Relaxed surfaces of Ti6Ge5 (Ibam)

Miller indices refer to the conventional cell with roughly a = 8.0 Å, b = 16.9 Å, c = 5.2 Å. A slab's termination, or an adsorbate's site, needn't be the most stable one. Unless it was free, the lattice is the bulk crystal's, which may come from another functional.

A (010) slab with Ge12 beyond the crystal's formula (Ge22Ti12), relaxed in r2SCAN:
34
Lattice="5.21 0 0 0 7.9329 0 0 0 26.7866" pbc="T T F"
Ge 2.452 1.005 7.659
Ge 2.452 3.919 7.737
Ge 5.057 4.014 7.737
Ge 5.057 6.928 7.659
Ge 5.057 1.63 8.536
Ge 2.452 6.303 8.536
Ge 2.452 2.487 9.895
Ge 5.057 5.446 9.895
Ti 1.149 0 10.124
Ti 3.754 0 10.124
Ti 5.057 3.042 11.077
Ti 2.452 4.891 11.077
Ge 5.057 0.731 12.251
Ti 2.452 1.934 12.324
Ti 5.057 5.999 12.324
Ge 2.452 7.201 12.251
Ge 1.149 3.966 13.393
Ge 3.754 3.966 13.393
Ge 2.452 0.731 14.535
Ti 5.057 1.934 14.463
Ti 2.452 5.999 14.463
Ge 5.057 7.201 14.535
Ti 2.452 3.042 15.709
Ti 5.057 4.891 15.709
Ti 1.149 0 16.663
Ti 3.754 0 16.663
Ge 5.057 2.487 16.891
Ge 2.452 5.446 16.891
Ge 2.452 1.63 18.25
Ge 5.057 6.303 18.25
Ge 5.057 3.919 19.05
Ge 2.452 4.014 19.05
Ge 5.057 1.005 19.128
Ge 2.452 6.928 19.128

A (010) slab with Ge10 beyond the crystal's formula (Ge30Ti24), relaxed in r2SCAN:
54
Lattice="7.9329 0 0 0 10.4199 0 0 0 25.4308" pbc="T T F"
Ge 6.208 2.613 6.661
Ge 0.096 1.151 7.599
Ge 0.101 4.066 7.604
Ge 3.961 6.51 8.827
Ge 3.958 9.118 8.822
Ge 3.972 1.296 8.906
Ge 3.974 3.92 8.919
Ti 1.824 0.003 9.423
Ti 1.825 5.21 9.436
Ti 6.091 2.605 9.489
Ge 0.896 7.81 9.467
Ti 6.079 7.817 9.48
Ge 1.013 2.606 9.569
Ge 6.972 5.225 9.572
Ge 6.973 10.411 9.571
Ti 4.907 5.218 11.126
Ti 3.005 7.812 11.094
Ti 4.902 10.415 11.119
Ti 3.033 2.608 11.155
Ti 0.016 6.516 11.645
Ti 0.019 9.112 11.637
Ti 7.931 1.307 11.669
Ti 7.932 3.909 11.67
Ge 2.393 0.001 12
Ge 5.539 2.616 12.028
Ge 2.39 5.208 12.017
Ge 5.543 7.811 12.015
Ge 1.573 2.604 13.431
Ge 6.356 5.214 13.416
Ge 1.577 7.817 13.414
Ge 6.361 10.409 13.403
Ti 3.968 1.298 13.761
Ti 3.947 3.913 13.794
Ti 3.95 6.509 13.786
Ti 3.967 9.116 13.761
Ti 6.997 2.61 14.312
Ti 0.962 5.213 14.337
Ti 6.993 7.807 14.305
Ti 0.933 10.417 14.276
Ge 2.953 -0.001 15.862
Ti 5.809 0 15.942
Ge 4.927 2.613 15.86
Ge 4.927 7.8 15.859
Ti 2.143 2.602 16.008
Ge 3.071 5.215 15.964
Ti 5.82 5.208 15.951
Ti 2.142 7.815 15.994
Ge 7.928 1.309 16.525
Ge 7.926 9.105 16.512
Ge 0.009 3.907 16.609
Ge 0.006 6.515 16.604
Ge 3.87 1.454 17.832
Ge 3.866 8.959 17.826
Ge 5.692 10.412 18.77

A (010) slab with Ge6 beyond the crystal's formula (Ge46Ti48), relaxed in r2SCAN:
94
Lattice="5.21 0 0 0 15.8659 0 0 0 33.871" pbc="T T F"
Ge 3.908 7.933 7.69
Ge 1.314 3.892 8.857
Ge 3.921 3.879 8.917
Ge 1.29 11.975 8.857
Ge 3.894 11.987 8.917
Ti 2.653 6.063 9.424
Ti 5.163 9.803 9.424
Ge 2.61 0.947 9.507
Ti 0.01 1.745 9.489
Ge 0.076 6.996 9.517
Ge 2.529 8.869 9.517
Ti 2.596 14.121 9.489
Ge 5.206 14.919 9.507
Ti 0 4.905 11.11
Ti 2.605 10.961 11.109
Ti 2.603 2.99 11.175
Ti 0.002 12.876 11.175
Ti 1.303 0 11.649
Ti 3.908 0 11.647
Ti 3.908 7.933 11.607
Ti 1.303 7.933 11.652
Ge 5.207 2.347 12.039
Ge 2.608 5.581 12.014
Ge 5.207 10.285 12.013
Ge 2.609 13.519 12.039
Ge 2.604 1.523 13.424
Ge 5.205 6.39 13.39
Ge 2.611 9.476 13.39
Ge 0 14.343 13.423
Ti 1.304 3.961 13.691
Ti 3.903 3.962 13.693
Ti 1.301 11.905 13.69
Ti 3.912 11.904 13.694
Ti 0.001 0.918 14.545
Ti 2.604 7.015 14.515
Ti 0.005 8.851 14.514
Ti 2.601 14.948 14.545
Ge 5.209 3.197 15.789
Ge 2.605 4.737 15.779
Ge 0.003 11.129 15.779
Ge 2.602 12.668 15.789
Ti 2.604 2.044 15.895
Ti 0.002 5.885 15.874
Ti 2.608 9.981 15.874
Ti 5.207 13.822 15.895
Ge 1.305 7.933 16.919
Ge 3.91 7.933 16.921
Ge 1.3 0 16.95
Ge 3.905 0 16.952
Ti 5.208 2.048 17.997
Ti 2.606 5.889 17.976
Ti 0.003 9.977 17.976
Ti 2.602 13.818 17.997
Ge 2.605 3.196 18.092
Ge 0.001 4.735 18.082
Ge 2.608 11.13 18.082
Ge 5.207 12.669 18.092
Ti 5.209 7.015 19.326
Ti 2.609 8.851 19.326
Ti 2.605 0.918 19.356
Ti 5.205 14.947 19.357
Ti 1.307 3.971 20.178
Ti 3.906 3.972 20.18
Ti 1.298 11.895 20.177
Ti 3.909 11.894 20.181
Ge 2.606 6.41 20.447
Ge 0 9.456 20.448
Ge 0.005 1.543 20.481
Ge 2.599 14.323 20.481
Ge 0.003 5.586 21.832
Ge 2.601 10.28 21.832
Ge 2.602 2.352 21.857
Ge 0.003 13.513 21.858
Ti 3.907 0 22.219
Ti 1.302 7.933 22.224
Ti 3.907 7.933 22.222
Ti 1.302 0 22.264
Ti 2.607 4.943 22.696
Ti 5.208 10.923 22.696
Ti 0 3.028 22.761
Ti 2.605 12.837 22.762
Ge 5.134 0.937 24.354
Ti 2.557 1.87 24.447
Ti 5.2 6.188 24.382
Ge 2.6 6.986 24.364
Ge 0.004 8.879 24.364
Ti 2.614 9.678 24.382
Ti 0.047 13.996 24.447
Ge 2.681 14.929 24.354
Ge 3.896 4.041 25.014
Ge 1.289 4.054 24.954
Ge 1.316 11.812 24.954
Ge 3.919 11.824 25.014
Ge 1.302 0 26.181

A (010) slab with Ge8 beyond the crystal's formula (Ge48Ti48), relaxed in r2SCAN:
96
Lattice="5.21 0 0 0 15.8659 0 0 0 33.871" pbc="T T F"
Ge 3.7 7.683 7.473
Ge 1.095 8.183 7.473
Ge 1.303 3.855 8.886
Ge 3.91 3.851 8.895
Ge 1.305 12.015 8.895
Ge 3.908 12.011 8.886
Ti 2.607 6.032 9.43
Ti 0.002 9.834 9.43
Ge 2.61 0.97 9.51
Ti 0.005 1.715 9.498
Ge 0.029 6.927 9.475
Ge 2.634 8.939 9.475
Ti 2.61 14.151 9.498
Ge 0.005 14.896 9.51
Ti 0.004 4.87 11.108
Ti 2.609 10.996 11.108
Ti 2.61 2.992 11.196
Ti 0.005 12.874 11.196
Ti 1.32 7.94 11.597
Ti 3.925 7.926 11.597
Ti 1.309 0.001 11.651
Ti 3.914 -0.001 11.651
Ge 0.005 2.337 12.047
Ge 2.615 5.582 12.013
Ge 0.01 10.284 12.013
Ge 2.61 13.529 12.047
Ge 2.613 1.517 13.433
Ge 0.014 6.391 13.371
Ge 2.619 9.475 13.371
Ge 0.008 14.349 13.433
Ti 1.315 3.957 13.694
Ti 3.913 3.959 13.694
Ti 1.308 11.907 13.694
Ti 3.92 11.909 13.694
Ti 2.619 7.018 14.502
Ti 0.014 8.848 14.502
Ti 0.008 0.917 14.554
Ti 2.613 14.948 14.554
Ge 0.009 3.196 15.795
Ge 2.614 4.739 15.776
Ge 0.009 11.127 15.776
Ge 2.614 12.67 15.795
Ti 2.614 2.044 15.901
Ti 0.01 5.884 15.863
Ti 2.615 9.982 15.863
Ti 0.009 13.822 15.901
Ge 1.313 7.933 16.91
Ge 3.918 7.933 16.91
Ge 1.313 0 16.961
Ge 3.918 0 16.961
Ti 0.01 2.049 18.008
Ti 2.614 5.889 17.97
Ti 0.009 9.977 17.97
Ti 2.615 13.817 18.008
Ge 2.615 3.193 18.095
Ge 0.009 4.737 18.076
Ge 2.614 11.129 18.076
Ge 0.01 12.672 18.095
Ti 0.008 7.015 19.316
Ti 2.613 8.851 19.316
Ti 2.62 0.915 19.369
Ti 0.015 14.951 19.369
Ti 1.315 3.976 20.176
Ti 3.914 3.974 20.177
Ti 1.309 11.892 20.177
Ti 3.92 11.889 20.176
Ge 2.613 6.416 20.438
Ge 0.008 9.45 20.438
Ge 0.015 1.542 20.5
Ge 2.62 14.324 20.5
Ge 0.006 5.596 21.824
Ge 2.611 10.27 21.824
Ge 2.615 2.351 21.858
Ge 0.01 13.515 21.858
Ti 1.31 7.932 22.221
Ti 3.915 7.934 22.221
Ti 3.926 0.007 22.275
Ti 1.321 15.859 22.275
Ti 2.611 4.941 22.675
Ti 0.006 10.925 22.675
Ti 0.004 3.063 22.762
Ti 2.609 12.803 22.762
Ge 0.03 1.007 24.396
Ti 2.608 1.901 24.441
Ti 0.006 6.217 24.373
Ge 2.611 6.963 24.362
Ge 0.006 8.903 24.362
Ti 2.611 9.648 24.373
Ti 0.003 13.965 24.441
Ge 2.635 14.859 24.396
Ge 1.303 4.077 24.985
Ge 3.911 4.082 24.975
Ge 1.306 11.784 24.975
Ge 3.908 11.789 24.985
Ge 3.7 0.251 26.397
Ge 1.095 15.615 26.397

A (010) slab with Ge2 beyond the crystal's formula (Ge22Ti24), relaxed in r2SCAN:
46
Lattice="5.21 0 0 0 7.9329 0 0 0 31.5805" pbc="T T F"
Ge 1.302 0 7.747
Ge 3.907 0 7.747
Ti 0 2.159 8.331
Ge 2.605 3.066 8.349
Ge 0 4.867 8.349
Ti 2.605 5.774 8.331
Ti 2.605 0.985 9.988
Ti 0 6.948 9.988
Ti 1.302 3.966 10.497
Ti 3.907 3.966 10.497
Ge 0 1.608 10.882
Ge 2.605 6.325 10.882
Ge 2.605 2.434 12.262
Ge 0 5.499 12.262
Ti 1.302 0 12.546
Ti 3.907 0 12.546
Ti 0 3.05 13.384
Ti 2.605 4.883 13.384
Ge 0 0.771 14.638
Ge 2.605 7.162 14.638
Ti 2.605 1.92 14.741
Ti 0 6.013 14.741
Ge 1.302 3.966 15.79
Ge 3.907 3.966 15.79
Ti 0 1.92 16.84
Ti 2.605 6.013 16.84
Ge 2.605 0.771 16.943
Ge 0 7.162 16.943
Ti 2.605 3.05 18.197
Ti 0 4.883 18.197
Ti 1.302 0 19.035
Ti 3.907 0 19.035
Ge 0 2.434 19.319
Ge 2.605 5.499 19.319
Ge 2.605 1.608 20.698
Ge 0 6.325 20.698
Ti 1.302 3.966 21.084
Ti 3.907 3.966 21.084
Ti 0 0.985 21.592
Ti 2.605 6.948 21.592
Ti 2.605 2.159 23.25
Ge 0 3.066 23.232
Ge 2.605 4.867 23.232
Ti 0 5.774 23.25
Ge 1.302 0 23.834
Ge 3.907 0 23.834

A (010) slab with Ge10Ti2 beyond the crystal's formula (Ge30Ti26), relaxed in r2SCAN:
56
Lattice="7.9329 0 0 0 10.4199 0 0 0 25.4308" pbc="T T F"
Ge 7.916 3.786 7.411
Ge 7.902 6.564 7.63
Ge 0.097 1.192 7.654
Ti 5.61 5.186 7.683
Ge 3.88 3.79 8.829
Ge 3.89 6.588 8.846
Ge 3.992 9.148 8.798
Ge 3.999 1.278 8.958
Ti 6.121 2.608 9.432
Ti 1.831 5.193 9.397
Ti 1.834 0.021 9.451
Ti 6.081 7.798 9.483
Ge 6.947 10.404 9.55
Ge 0.941 2.618 9.574
Ge 0.889 7.847 9.555
Ge 7.089 5.188 9.673
Ti 4.91 5.204 11.043
Ti 3.016 2.606 11.115
Ti 3.005 7.819 11.061
Ti 4.91 10.416 11.149
Ti 7.918 1.292 11.689
Ti 0.028 3.896 11.707
Ti 0.034 6.527 11.715
Ti 7.918 9.126 11.668
Ge 2.375 0.009 12.01
Ge 5.543 2.623 11.993
Ge 2.395 5.194 11.99
Ge 5.544 7.807 12.021
Ge 1.592 2.596 13.421
Ge 6.355 5.218 13.409
Ge 1.571 7.831 13.44
Ge 6.356 10.401 13.438
Ti 3.981 1.313 13.742
Ti 3.933 6.498 13.716
Ti 3.939 9.129 13.723
Ti 3.981 3.899 13.763
Ti 0.951 -0.001 14.316
Ti 6.989 2.609 14.282
Ti 0.961 5.206 14.37
Ti 6.989 7.821 14.388
Ge 4.81 7.837 15.757
Ge 4.952 2.621 15.881
Ge 3.078 5.178 15.875
Ti 5.818 5.227 15.948
Ge 3.026 10.407 15.857
Ti 2.132 2.584 15.98
Ti 2.136 7.832 16.033
Ti 5.778 10.417 15.999
Ge 7.9 1.327 16.473
Ge 7.908 3.877 16.633
Ge 0.076 6.437 16.584
Ge 0.087 9.235 16.602
Ti 6.29 7.839 17.748
Ge 3.869 1.413 17.777
Ge 3.998 6.461 17.801
Ge 3.984 9.239 18.02
